Mg2PbAsBr3 (P4/mmm)

Mg2PbAsBr3 was modelled from Mg2SnPCl3 (P4/mmm; itself a randomly generated crystal) by replacing Cl by Br, then replacing Sn by Pb, then replacing P by As.

How was it computed?
The geometry is from LDA (VASP, 450 eV cutoff) under symmetry constraints. Values from the machine-learned potential PET-OMat-S follow a separate relaxation.

Computing times, on virtual CPUs of a shared server
Method | k-points | One run
LDA (VASP) | 6×6×6 | 1.7 min on 1 CPU
PET-OMat-S | n/a | 1.2 s on 1 CPU
One run is the wall time to compute the 7-atom cell from scratch, at fixed geometry with those k-points, plus any analysis of its bands, orbitals and charges, which differs between methods.

A machine-learned potential finds that this structure, once disturbed, distorts and gains at least 44 meV per atom. The density of states is a broadened average over interpolated bands, and can be 20% or more from the value at the Fermi level itself. The formation energy's elemental references include the Br2 molecule.

Where are the atoms?
data_Mg2PbAsBr3
_symmetry_space_group_name_H-M 'P4/mmm'
_symmetry_Int_Tables_number 123
_cell_length_a 5.656
_cell_length_b 5.656
_cell_length_c 5.732
_cell_angle_alpha 90
_cell_angle_beta 90
_cell_angle_gamma 90
loop_
_atom_site_label
_atom_site_fract_x
_atom_site_fract_y
_atom_site_fract_z
Mg1 0 0.5 0
As1 0.5 0.5 0
Br1 0 0.5 0.5
Br2 0 0 0
Pb1 0.5 0.5 0.5

What is known of its stability?
At 0 K, local-orbital PBE in the program SIESTA finds a vibration that is very soft or unstable.

What does the calculation predict?
Property | LDA | PET-OMat-S
Formation energy (eV/atom) | −1.019 | −0.906
Volume per atom (Å³) | 26.20 | 28.29
Bulk modulus (GPa) | n/a | 38
Density of states at E_F (states/eV per atom) | 0.14 | n/a
Highest phonon at Γ (cm⁻¹) | n/a | 154

It has no band gap in LDA.